Relaxed structures from a DFT study of interstitial O in amorphous In-Ga-Zn oxide (In:Ga:Zn = 4:2:3)

They can include metastable forms and reference structures, such as a clean host or a free molecule. Learned potentials proposed many of the starting structures, and made any amorphous part.

A periodic cell (Ga16In32O97Zn24), relaxed in r2SCAN:
169
Lattice="12.9054 0 0 0 12.9054 0 0 0 12.9054" pbc="T T T"
Zn 9.183 3.679 -0.001
O 11.191 8.947 0.035
O 9.448 1.665 0.093
O 11.19 3.995 0.082
Ga 11.379 5.829 0.105
O 11.903 12.041 0.059
O 0.223 6.546 0.432
O 8.708 10.396 0.397
O 2.556 4.28 0.609
In 9.081 8.239 0.618
In 0.287 8.712 0.787
In 6.423 10.392 0.771
O 6.616 1.026 0.875
In 11.303 1.049 0.858
O 5.153 6.239 0.929
O 9.881 6.342 1.034
O 0.54 1.309 1.096
Zn 6.218 2.931 1.137
O 7.042 8.362 1.138
O 3.445 1.821 1.326
O 2.333 8.948 1.319
In 10.723 10.765 1.251
Ga 3.108 0.008 1.372
O 4.566 11.785 1.4
Zn 8.355 0.62 1.501
Zn 1.612 2.891 1.51
O 7.93 3.845 1.481
Zn 3.888 5.017 1.897
O 9.972 12.564 2.006
O 12.612 10.212 2.152
In 6.329 6.955 2.483
O 5.218 3.77 2.619
Zn 0.813 6.081 2.591
O 10.009 8.405 2.574
O 6.955 11.254 2.635
O 11.991 5.369 2.705
O 2.699 6.175 2.9
O 11.495 1.755 3.015
Ga 8.424 3.338 3.113
Zn 2.469 8.306 3.078
O 9.841 9.76 3.113
Ga 5.351 12.032 3.068
O 2.425 12.878 3.141
Zn 4.198 2.119 3.172
In 10.126 6.288 3.202
In 0.575 0.963 3.392
O 8.54 1.47 3.373
O 1.12 3.107 3.375
O 8.04 6.337 3.486
O 0.547 7.844 3.543
O 5.483 0.77 3.837
In 11.922 3.649 3.833
Ga 12.839 10.434 3.918
In 10.219 0.236 4.003
O 9.833 4.176 3.97
O 6.319 8.629 3.976
In 7.948 10.051 4.004
O 4.272 10.969 4.125
O 12.24 12.201 4.158
O 5.4 6.01 4.378
O 7.244 3.407 4.606
Zn 7.064 1.38 4.674
Ga 5.465 4.14 4.68
O 3.868 3.139 4.798
Zn 3.45 6.317 4.752
Ga 2.873 12.028 4.756
O 3.197 8.28 4.875
O 9.03 11.606 5.023
Ga 12.475 7.712 5.081
O 1.438 10.807 5.108
O 11.002 6.625 5.212
In 7.221 7.098 5.249
O 11.885 9.473 5.169
In 4.938 9.394 5.355
O 1.188 1.16 5.45
In 1.898 3.369 5.49
O 12.753 3.895 5.725
Zn 8.843 4.075 5.7
O 8.495 8.807 5.767
O 10.855 0.794 5.919
O 2.498 5.388 6.101
In 10.152 10.118 6.22
O 6.38 10.81 6.3
In 12.641 12.604 6.261
O 3.549 12.715 6.295
O 8.306 5.751 6.466
In 2.078 9.295 6.513
O 7.91 1.179 6.617
O 5.782 4.122 6.625
Zn 7.819 12.123 6.59
O 0.651 7.714 6.659
O 9.964 3.257 7.003
O 6.211 7.661 7.033
In 9.987 6.764 7.065
O 3.936 9.851 7.116
Ga 9.769 1.459 7.203
Zn 2.376 1.009 7.263
Zn 4.742 11.621 7.325
O 11.554 11.148 7.443
Zn 6.917 2.64 7.51
Ga 1.678 6.289 7.46
O 2.518 2.976 7.645
In 11.902 3.85 7.576
O 10.522 8.564 7.68
In 7.28 9.397 7.669
O 8.751 10.915 7.821
Zn 4.303 3.645 7.852
In 6.654 5.69 7.947
O 0.755 0.022 7.988
O 0.578 5.166 8.422
O 10.859 5.515 8.55
In 12.247 9.313 8.459
O 1.333 9.9 8.472
O 2.766 7.14 8.687
O 10.37 0.769 8.798
O 5.467 2.199 8.777
O 7.753 3.935 8.779
Zn 10.241 11.593 8.969
O 3.039 0.573 9.113
O 12.595 2.64 9.118
O 8.142 6.75 9.122
O 5.501 11.967 9.057
O 5.169 4.916 9.19
Zn 12.374 0.73 9.353
In 1.987 11.742 9.376
Ga 4.782 0.669 9.558
In 1.601 3.274 9.589
Ga 12.302 5.982 9.769
O 12.88 7.718 9.814
O 6.872 9.463 9.787
In 9.233 5.061 9.969
Zn 3.884 6.071 9.973
In 1.986 8.543 10.128
O 11.196 10.025 10.14
In 6.483 3.36 10.394
O 10.163 3.274 10.499
Ga 7.329 7.751 10.451
O 3.249 10.357 10.456
Zn 5.244 10.572 10.479
O 0.432 12.389 10.608
O 2.945 4.399 10.716
O 9.535 12.103 10.717
In 9.532 1.258 10.847
O 7.44 1.509 10.846
O 0.145 4.667 10.974
Zn 10.894 8.316 11.057
O 10.898 6.314 11.16
O 5.899 6.906 11.176
In 8.388 10.558 11.207
Ga 11.811 3.292 11.338
O 4.743 1.029 11.388
O 1.749 2.04 11.428
O 8.795 8.418 11.38
O 2.973 7.153 11.497
Zn 12.327 10.898 11.474
O 11.943 1.492 11.643
O 7.944 4.667 11.623
O 0.986 9.579 11.834
O 6.572 11.57 11.837
Ga 6.405 0.526 12.038
In 1.733 5.568 12.125
Ga 0.79 0.57 12.153
In 3.571 2.731 12.159
O 5.477 3.628 12.288
Zn 6.351 5.442 12.447
Zn 4.636 7.672 12.531
O 4.846 9.566 12.499
In 2.87 10.313 12.668
O 2.163 12.277 12.865

A periodic cell (Ga16In32O97Zn24), relaxed in HSE06:
169
Lattice="12.9054 0 0 0 12.9054 0 0 0 12.9054" pbc="T T T"
Zn 9.193 3.673 0.004
O 11.179 8.939 0.042
O 9.498 1.657 0.08
O 11.188 4.026 0.074
Ga 11.37 5.855 0.087
O 11.842 12.013 0.051
O 0.216 6.557 0.425
O 8.694 10.392 0.404
O 2.55 4.282 0.598
In 9.068 8.241 0.619
In 11.334 1.011 0.85
In 0.27 8.729 0.782
In 6.405 10.383 0.783
O 6.643 1.034 0.867
O 5.176 6.247 0.95
O 9.881 6.356 1.031
O 0.551 1.299 1.082
Zn 6.223 2.936 1.137
O 7.041 8.366 1.153
O 3.442 1.823 1.326
O 2.297 8.978 1.318
In 10.698 10.756 1.257
Ga 3.103 0.012 1.379
O 4.575 11.82 1.41
Zn 8.39 0.659 1.494
Zn 1.626 2.882 1.521
O 7.947 3.819 1.49
Zn 3.891 5.028 1.891
O 9.986 12.566 2.019
O 12.579 10.207 2.159
In 6.345 6.961 2.5
O 5.216 3.768 2.621
Zn 0.798 6.097 2.581
O 9.975 8.401 2.572
O 6.937 11.218 2.646
O 11.984 5.364 2.722
O 2.693 6.179 2.894
O 11.518 1.75 3.018
Ga 8.434 3.339 3.127
Zn 2.452 8.301 3.069
O 9.818 9.728 3.096
Ga 5.362 12.048 3.067
O 2.413 12.886 3.147
Zn 4.211 2.123 3.183
In 10.126 6.288 3.196
In 0.581 0.973 3.419
O 8.561 1.475 3.383
O 1.122 3.101 3.382
O 8.047 6.348 3.503
O 0.534 7.846 3.538
O 5.5 0.774 3.845
In 11.929 3.647 3.832
Ga 12.829 10.442 3.917
In 10.23 0.234 4.002
O 9.842 4.176 3.97
O 6.326 8.621 3.996
In 7.953 10.043 4.008
O 4.278 10.981 4.11
O 12.254 12.211 4.183
O 5.411 6.007 4.386
O 7.25 3.411 4.609
Zn 7.083 1.391 4.676
Ga 5.47 4.144 4.689
Zn 3.449 6.321 4.745
Ga 2.868 12.007 4.743
O 3.865 3.158 4.801
O 3.21 8.284 4.859
O 9.038 11.593 5.014
Ga 12.469 7.725 5.075
O 1.452 10.772 5.072
O 11.001 6.638 5.206
O 11.871 9.478 5.155
In 7.228 7.101 5.266
In 4.93 9.414 5.324
O 1.161 1.183 5.473
In 1.899 3.377 5.501
O 12.753 3.892 5.721
Zn 8.86 4.09 5.701
O 8.486 8.818 5.766
O 10.833 0.784 5.921
O 2.491 5.391 6.098
In 10.148 10.106 6.22
O 6.368 10.806 6.308
In 12.613 12.627 6.277
O 3.523 12.694 6.283
O 8.324 5.761 6.478
In 2.081 9.291 6.495
O 7.912 1.169 6.63
O 5.798 4.113 6.634
O 0.67 7.717 6.631
Zn 7.83 12.103 6.58
O 9.978 3.251 7
In 10.011 6.754 7.061
O 6.25 7.636 7.064
O 3.935 9.833 7.087
Ga 9.766 1.461 7.212
Zn 2.361 0.998 7.263
Zn 4.722 11.611 7.325
O 11.544 11.143 7.43
Zn 6.908 2.623 7.527
Ga 1.674 6.295 7.451
In 11.907 3.853 7.567
O 2.528 2.974 7.657
O 10.552 8.549 7.659
In 7.262 9.399 7.663
O 8.748 10.888 7.809
Zn 4.318 3.642 7.865
O 0.739 0.004 7.992
In 6.675 5.674 7.96
O 0.569 5.179 8.412
O 10.857 5.506 8.547
In 12.244 9.331 8.461
O 1.331 9.894 8.457
O 2.754 7.138 8.688
O 10.373 0.767 8.803
O 5.466 2.192 8.801
O 7.757 3.917 8.789
Zn 10.221 11.586 8.961
O 3.047 0.517 9.088
O 12.617 2.649 9.086
O 5.489 11.963 9.059
O 5.185 4.921 9.197
O 8.146 6.718 9.157
Zn 12.385 0.749 9.367
In 1.971 11.723 9.372
Ga 4.772 0.66 9.567
In 1.595 3.306 9.579
Ga 12.295 5.99 9.761
O 12.88 7.722 9.79
O 6.871 9.457 9.779
In 9.235 5.039 9.969
Zn 3.874 6.067 9.962
In 1.975 8.534 10.121
O 11.204 10.039 10.132
In 6.494 3.349 10.401
Ga 7.335 7.755 10.448
O 10.172 3.258 10.5
O 3.232 10.339 10.454
Zn 5.234 10.568 10.473
O 0.454 12.399 10.621
O 2.931 4.414 10.713
O 9.481 12.105 10.691
In 9.522 1.251 10.843
O 7.441 1.506 10.864
O 0.14 4.676 10.969
O 10.898 6.327 11.148
Zn 10.878 8.336 11.06
O 5.913 6.922 11.194
In 8.366 10.565 11.229
O 4.745 1.037 11.389
O 1.795 2.049 11.394
Ga 11.807 3.301 11.356
O 8.784 8.44 11.386
O 2.958 7.152 11.498
Zn 12.338 10.91 11.472
O 11.991 1.508 11.643
O 7.949 4.647 11.618
O 0.977 9.572 11.827
O 6.557 11.561 11.854
Ga 6.397 0.52 12.045
Ga 0.839 0.605 12.134
In 1.725 5.571 12.124
In 3.579 2.75 12.16
O 5.478 3.632 12.28
Zn 6.354 5.446 12.437
Zn 4.635 7.671 12.532
O 4.819 9.571 12.531
In 2.847 10.308 12.656
O 2.17 12.274 12.87

A periodic cell (Ga16In32O97Zn24, charge -1, net moment 1 μB), relaxed in r2SCAN:
169
Lattice="12.9054 0 0 0 12.9054 0 0 0 12.9054" pbc="T T T"
O 11.189 8.962 0.023
O 9.423 1.641 0.124
O 11.164 4.056 0.091
Ga 11.379 5.889 0.071
O 11.928 12.056 0.08
O 0.233 6.552 0.432
O 8.706 10.516 0.409
O 2.554 4.301 0.633
In 9.091 8.367 0.721
In 0.278 8.714 0.733
In 11.27 1.044 0.891
O 6.625 1.067 0.903
O 5.17 6.216 0.888
In 6.245 10.334 0.852
O 7.048 8.359 0.981
O 0.504 1.318 1.145
Zn 6.27 2.982 1.146
O 10.009 6.523 1.124
O 2.291 8.945 1.223
In 10.724 10.736 1.293
Ga 3.126 0.002 1.387
O 3.442 1.827 1.356
O 4.596 11.808 1.443
Zn 8.324 0.525 1.539
Zn 1.614 2.892 1.524
O 7.989 3.864 1.503
Zn 3.912 5.058 1.896
O 9.979 12.534 2.042
O 12.627 10.205 2.122
O 4.697 8.775 2.385
In 6.187 7.181 2.467
O 5.239 3.792 2.625
Zn 0.853 6.238 2.635
O 9.732 9.166 2.647
O 6.962 11.237 2.665
O 12.063 5.455 2.83
O 2.739 6.218 2.913
O 11.481 1.775 3.049
Zn 2.792 8.372 2.969
Ga 8.481 3.302 3.115
Ga 5.365 12.028 3.137
O 2.409 12.851 3.108
Zn 4.239 2.136 3.162
In 10.127 6.32 3.226
In 0.562 0.925 3.358
O 8.571 1.445 3.402
O 1.138 3.069 3.407
O 8.059 6.577 3.398
O 0.636 8.002 3.603
O 5.515 0.802 3.845
In 11.958 3.671 3.845
In 8.199 9.927 3.784
Ga 0.007 10.368 3.887
In 10.258 0.209 4.028
O 9.855 4.213 3.964
O 6.437 8.745 4.092
O 12.255 12.157 4.095
O 4.218 11.141 4.259
O 5.431 6.043 4.391
O 7.285 3.424 4.595
Zn 7.084 1.399 4.693
Ga 5.504 4.17 4.66
O 3.903 3.159 4.796
Zn 3.488 6.401 4.768
O 3.235 8.336 4.923
O 9.088 11.499 4.947
Ga 2.784 12.231 4.869
Ga 12.494 7.765 5.088
O 11.81 9.498 5.095
O 11.012 6.673 5.203
In 7.234 7.11 5.244
O 1.402 10.858 5.198
In 4.956 9.515 5.329
O 1.359 0.899 5.373
In 1.952 3.442 5.461
Zn 8.881 4.055 5.716
O 12.786 3.717 5.757
O 8.572 8.745 5.828
O 10.907 0.68 5.952
O 2.454 5.455 6.056
In 12.718 12.45 6.223
In 10.166 10.1 6.277
O 8.321 5.731 6.446
O 6.378 10.851 6.408
O 3.584 12.743 6.45
In 2.137 9.312 6.527
Zn 7.862 12.086 6.49
O 7.954 1.161 6.609
O 5.817 4.111 6.618
O 0.635 7.779 6.682
O 10.03 3.215 6.979
In 9.963 6.8 7.058
O 6.257 7.63 7.066
Ga 9.82 1.42 7.196
O 3.995 9.829 7.163
Zn 2.377 1.062 7.273
Zn 4.769 11.596 7.401
Zn 6.94 2.62 7.522
Ga 1.653 6.321 7.455
O 11.599 11.119 7.473
O 2.534 3.015 7.59
In 11.946 3.845 7.622
O 10.56 8.551 7.74
In 7.302 9.385 7.67
Zn 4.331 3.656 7.833
O 8.779 10.931 7.802
O 0.769 0.052 7.971
In 6.678 5.694 7.957
O 0.532 5.216 8.378
O 10.838 5.513 8.542
In 12.295 9.298 8.48
O 1.362 9.943 8.468
O 2.776 7.145 8.666
O 10.386 0.763 8.815
O 5.465 2.205 8.782
O 7.766 3.928 8.785
Zn 10.241 11.563 8.997
O 8.158 6.762 9.146
O 12.66 2.63 9.168
O 5.175 4.913 9.184
O 5.339 12.026 9.171
Zn 12.345 0.716 9.324
O 2.895 0.836 9.274
In 1.981 11.816 9.376
Ga 4.692 0.751 9.618
In 1.741 2.968 9.635
Ga 12.302 5.997 9.751
O 0.012 7.717 9.816
O 6.87 9.499 9.788
In 9.246 5.074 9.978
Zn 3.859 6.038 9.954
In 2.006 8.559 10.107
O 11.204 10.04 10.132
In 6.489 3.371 10.408
O 3.201 10.422 10.431
O 10.177 3.275 10.507
Ga 7.34 7.788 10.47
Zn 5.218 10.578 10.533
O 0.41 12.425 10.611
O 2.938 4.322 10.698
O 9.498 12.111 10.71
In 9.535 1.259 10.87
O 7.434 1.516 10.873
O 0.111 4.709 10.986
O 10.873 6.356 11.148
Zn 10.807 8.355 11.051
O 5.907 6.914 11.151
In 8.318 10.606 11.275
O 4.729 1.076 11.445
Ga 11.828 3.31 11.355
O 8.784 8.469 11.417
O 2.964 7.12 11.462
Zn 12.301 10.915 11.475
O 1.714 2.054 11.6
O 7.964 4.668 11.632
O 11.913 1.514 11.696
O 0.956 9.6 11.783
O 6.504 11.585 11.905
Ga 6.394 0.539 12.075
In 1.721 5.538 12.098
Ga 0.735 0.543 12.217
In 3.588 2.76 12.235
O 5.503 3.65 12.302
O 4.787 9.565 12.389
Zn 6.393 5.48 12.453
Zn 4.631 7.659 12.521
In 2.824 10.326 12.626
Zn 9.188 3.65 12.896
O 2.164 12.289 12.88

A periodic cell (Ga16In32O97Zn24, charge -1, net moment 1 μB), relaxed in HSE06:
169
Lattice="12.9054 0 0 0 12.9054 0 0 0 12.9054" pbc="T T T"
O 11.189 8.983 0.021
O 9.457 1.64 0.108
O 11.147 4.088 0.077
Ga 11.369 5.915 0.056
O 11.921 12.061 0.074
O 0.226 6.556 0.431
O 8.72 10.545 0.402
O 2.549 4.3 0.626
In 9.096 8.405 0.741
In 0.264 8.722 0.733
In 11.292 1.04 0.889
O 6.648 1.077 0.89
O 5.195 6.235 0.908
In 6.221 10.343 0.86
O 7.062 8.398 1.015
Zn 6.277 2.99 1.148
O 10.032 6.57 1.141
O 0.512 1.31 1.158
O 2.262 8.953 1.215
In 10.723 10.755 1.295
O 3.446 1.823 1.363
Ga 3.123 12.903 1.395
Zn 8.352 0.553 1.526
Zn 1.634 2.882 1.547
O 8.007 3.846 1.521
O 4.606 11.831 1.456
Zn 3.923 5.072 1.889
O 10.003 12.557 2.042
O 12.612 10.206 2.122
O 4.689 8.764 2.37
In 6.215 7.194 2.477
O 5.24 3.789 2.628
Zn 0.836 6.229 2.609
O 9.719 9.234 2.637
O 6.939 11.213 2.678
O 12.059 5.409 2.841
O 2.73 6.206 2.914
Zn 2.751 8.356 2.962
O 11.499 1.772 3.06
Ga 8.49 3.292 3.133
Ga 5.365 12.038 3.147
O 2.407 12.854 3.112
Zn 4.252 2.139 3.177
In 10.134 6.27 3.224
In 0.566 0.92 3.37
O 8.582 1.442 3.41
O 1.153 3.05 3.433
O 8.081 6.596 3.412
O 0.614 7.975 3.574
In 8.185 9.927 3.79
O 5.525 0.802 3.86
In 11.973 3.649 3.869
Ga 12.892 10.383 3.882
In 10.263 0.205 4.027
O 9.865 4.194 3.978
O 6.431 8.733 4.108
O 12.252 12.162 4.102
O 4.216 11.146 4.257
O 5.45 6.042 4.396
O 7.294 3.424 4.603
Zn 7.097 1.404 4.7
Ga 5.516 4.177 4.667
O 3.909 3.182 4.803
Zn 3.495 6.41 4.758
O 3.237 8.344 4.907
O 9.089 11.497 4.941
Ga 2.766 12.215 4.869
Ga 12.491 7.769 5.067
O 11.8 9.493 5.073
O 11.016 6.672 5.188
O 1.395 10.837 5.178
In 7.25 7.116 5.255
In 4.949 9.524 5.312
O 1.345 0.85 5.376
In 1.969 3.477 5.47
Zn 8.894 4.063 5.73
O 12.805 3.703 5.771
O 8.563 8.766 5.813
O 10.9 0.673 5.949
O 2.466 5.467 6.064
In 12.702 12.449 6.228
In 10.164 10.084 6.262
O 6.372 10.844 6.416
O 3.57 12.718 6.449
O 8.342 5.743 6.457
In 2.133 9.315 6.508
Zn 7.875 12.067 6.487
O 7.961 1.153 6.623
O 5.838 4.108 6.626
O 0.652 7.785 6.641
O 10.056 3.208 6.98
In 10.001 6.776 7.05
O 6.295 7.612 7.085
O 3.989 9.806 7.138
Ga 9.828 1.419 7.196
Zn 2.361 1.044 7.253
Ga 1.637 6.335 7.441
O 11.589 11.108 7.447
Zn 4.759 11.574 7.399
Zn 6.936 2.606 7.543
O 2.547 2.999 7.584
In 11.965 3.841 7.634
O 10.587 8.531 7.703
In 7.295 9.383 7.663
Zn 4.345 3.655 7.833
O 8.781 10.902 7.789
O 0.76 0.032 7.974
In 6.694 5.687 7.97
O 0.492 5.256 8.35
O 10.823 5.499 8.549
In 12.284 9.316 8.479
O 1.352 9.937 8.454
O 2.75 7.142 8.668
O 10.395 0.76 8.814
O 5.461 2.202 8.802
O 7.763 3.92 8.797
Zn 10.219 11.559 8.986
O 12.702 2.634 9.159
O 5.182 4.92 9.187
O 8.154 6.738 9.182
O 5.299 12.02 9.179
Zn 12.351 0.727 9.329
O 2.884 0.823 9.27
In 1.963 11.803 9.375
Ga 4.679 0.749 9.626
In 1.783 2.881 9.639
Ga 12.287 6.012 9.744
O 12.903 7.73 9.794
O 6.871 9.498 9.779
Zn 3.812 6.005 9.926
In 9.243 5.057 9.983
In 1.986 8.549 10.099
O 11.2 10.058 10.119
In 6.49 3.367 10.415
O 3.174 10.407 10.426
O 10.188 3.261 10.496
Ga 7.349 7.8 10.473
Zn 5.203 10.57 10.537
O 0.419 12.43 10.619
O 2.914 4.293 10.687
O 9.443 12.125 10.679
In 9.525 1.26 10.863
O 7.433 1.521 10.882
O 0.088 4.736 10.99
O 10.862 6.377 11.143
Zn 10.786 8.379 11.056
O 5.932 6.932 11.177
In 8.302 10.621 11.292
O 4.733 1.09 11.445
Ga 11.823 3.325 11.365
O 8.772 8.5 11.432
O 2.944 7.097 11.452
Zn 12.306 10.915 11.474
O 1.75 2.03 11.61
O 7.965 4.646 11.63
O 11.948 1.537 11.712
O 0.943 9.586 11.773
O 6.491 11.584 11.917
Ga 6.389 0.539 12.076
In 1.707 5.522 12.091
Ga 0.749 0.542 12.226
In 3.594 2.765 12.251
O 5.499 3.656 12.298
Zn 6.393 5.486 12.445
O 4.762 9.571 12.404
Zn 4.623 7.652 12.5
In 2.795 10.312 12.617
Zn 9.189 3.644 12.902
O 2.164 12.272 12.896

A periodic cell (Ga16In32O97Zn24, charge -2), relaxed in r2SCAN:
169
Lattice="12.9054 0 0 0 12.9054 0 0 0 12.9054" pbc="T T T"
Zn 9.165 3.616 0.001
O 11.998 12.102 0.048
O 11.15 4.038 0.118
Ga 11.361 5.874 0.077
O 9.395 1.608 0.159
O 0.195 6.541 0.309
O 8.916 10.528 0.456
O 2.559 4.313 0.632
In 0.302 8.653 0.625
In 9.169 8.386 0.715
O 6.602 1.069 0.928
In 11.253 1.073 0.924
O 5.207 6.267 0.937
O 7.138 8.416 0.974
In 5.958 10.198 0.969
O 0.489 1.337 1.149
O 10.018 6.52 1.147
O 2.287 8.908 1.123
Zn 6.243 2.98 1.167
O 3.419 1.838 1.341
In 10.863 10.751 1.284
Ga 3.043 0.024 1.36
O 4.536 11.864 1.401
Zn 1.594 2.917 1.519
O 7.969 3.85 1.503
Zn 8.284 0.435 1.581
Zn 3.893 5.127 1.895
O 12.72 10.155 2.051
O 10.004 12.502 2.066
O 4.922 8.921 2.418
In 6.261 7.294 2.512
O 6.971 11.41 2.51
O 5.212 3.844 2.618
O 9.841 9.119 2.666
Zn 3.104 8.41 2.751
O 12.125 5.551 2.868
O 2.736 6.322 2.925
Zn 0.846 6.477 2.995
Ga 5.371 12.192 3.046
O 11.473 1.8 3.062
Zn 4.192 2.204 3.14
Ga 8.505 3.289 3.101
O 2.392 12.876 3.089
In 10.158 6.401 3.269
In 0.54 0.916 3.364
O 8.592 1.426 3.414
O 1.148 3.068 3.408
O 8.074 6.575 3.446
In 8.282 10.131 3.492
O 5.536 0.924 3.804
In 11.986 3.721 3.805
Ga 0.04 10.164 3.849
O 9.885 4.222 3.913
O 0.432 8.157 3.906
In 10.295 0.185 4.04
O 12.28 12.106 4.024
O 4.271 11.295 4.21
O 6.798 8.882 4.268
O 5.463 6.087 4.407
O 7.303 3.448 4.571
Ga 5.522 4.202 4.649
Zn 7.105 1.437 4.711
O 3.309 8.41 4.747
O 3.904 3.195 4.786
Zn 3.535 6.479 4.783
O 9.059 11.459 4.948
Ga 2.761 12.259 4.859
In 5.034 9.599 5.087
O 11.685 9.668 5.112
O 1.409 10.841 5.175
O 10.875 6.665 5.269
In 7.282 7.124 5.317
O 1.354 0.853 5.358
In 1.966 3.489 5.453
Ga 12.241 7.902 5.454
O 12.805 3.761 5.728
Zn 8.941 4.088 5.67
O 10.918 0.607 5.97
O 2.524 5.477 6.054
In 12.715 12.299 6.163
O 8.629 8.503 6.407
In 2.219 9.283 6.418
In 10.084 10.073 6.363
O 6.369 10.879 6.408
O 8.27 5.651 6.49
Zn 7.848 12.077 6.506
O 3.545 12.714 6.475
O 7.96 1.153 6.603
O 5.805 4.06 6.617
O 0.785 7.78 6.69
O 10.053 3.19 6.933
O 4.093 9.76 7.008
O 6.161 7.535 7.107
Zn 2.32 1.059 7.24
Ga 9.83 1.404 7.179
In 9.801 6.85 7.222
O 11.142 8.351 7.325
Zn 4.74 11.548 7.38
Zn 6.949 2.608 7.527
Ga 1.695 6.315 7.458
O 2.515 3.009 7.573
In 11.943 3.872 7.584
O 11.54 11.128 7.551
In 7.119 9.368 7.711
Zn 4.326 3.601 7.829
O 8.726 10.911 7.842
O 0.749 12.901 7.909
In 6.645 5.65 7.968
O 0.526 5.229 8.352
O 1.436 9.937 8.415
In 12.364 9.372 8.545
O 10.812 5.492 8.568
O 2.821 7.101 8.691
O 10.333 0.763 8.825
O 5.468 2.162 8.781
O 7.757 3.897 8.818
Zn 10.167 11.577 9.016
O 12.645 2.593 9.086
Zn 12.312 0.682 9.217
O 5.169 4.844 9.211
O 8.195 6.757 9.152
O 5.298 11.992 9.167
O 2.866 0.844 9.263
In 1.964 11.818 9.343
Ga 4.666 0.724 9.613
In 1.704 2.932 9.628
Ga 12.294 5.99 9.732
O 0.017 7.706 9.847
O 6.814 9.469 9.819
In 9.231 5.04 10.006
Zn 3.865 5.986 9.973
In 2.039 8.536 10.071
O 11.131 9.988 10.114
In 6.47 3.332 10.432
O 3.188 10.434 10.397
O 10.149 3.247 10.542
Ga 7.336 7.775 10.484
O 0.355 12.417 10.549
Zn 5.212 10.565 10.553
O 2.908 4.285 10.692
O 9.483 12.089 10.75
In 9.517 1.235 10.901
O 7.41 1.475 10.913
O 0.089 4.661 10.94
Zn 10.805 8.304 11.046
O 10.842 6.319 11.147
O 5.917 6.878 11.163
O 4.709 1.052 11.444
Ga 11.801 3.302 11.376
O 8.777 8.48 11.416
In 8.299 10.606 11.397
Zn 12.25 10.913 11.43
O 2.95 7.082 11.457
O 1.67 2.032 11.598
O 11.87 1.512 11.709
O 7.944 4.643 11.653
O 0.927 9.615 11.694
O 6.48 11.534 11.99
Ga 6.358 0.496 12.117
In 1.686 5.508 12.084
Ga 0.656 0.517 12.198
In 3.557 2.746 12.226
O 5.473 3.646 12.315
O 4.707 9.519 12.32
Zn 6.39 5.466 12.502
Zn 4.588 7.613 12.518
In 2.764 10.342 12.559
O 2.119 12.297 12.839
O 11.229 8.945 12.879
